Relaxed crystal structures

LuTaGe (P4/nmm), relaxed in r2SCAN:
{"group": "P4/nmm", "origin": 2, "cell": {"a": 3.969, "c": 7.634}, "sites": [["Lu", "2c", 0.25, 0.25, 0.3518], ["Ta", "2a", 0.75, 0.25, 0], ["Ge", "2c", 0.25, 0.25, 0.747]]}
